Relaxed crystal structures

ErV3O9 (C2/c), relaxed in r2SCAN+U:
{"group": "C2/c", "cell": {"a": 14.87, "b": 7.329, "c": 10.616, "beta": 126.13}, "sites": [["Er", "4c", 0.25, 0.25, 0], ["V", "4e", 0, 0.456, 0.25], ["V", "8f", 0.1119, 0.1014, 0.1738], ["O", "4a", 0, 0, 0], ["O", "8f", 0.064, 0.3151, 0.1891], ["O", "8f", 0.0966, 0.4145, 0.8957], ["O", "8f", 0.1513, 0.0294, 0.8255], ["O", "8f", 0.2167, 0.1311, 0.1614]]}
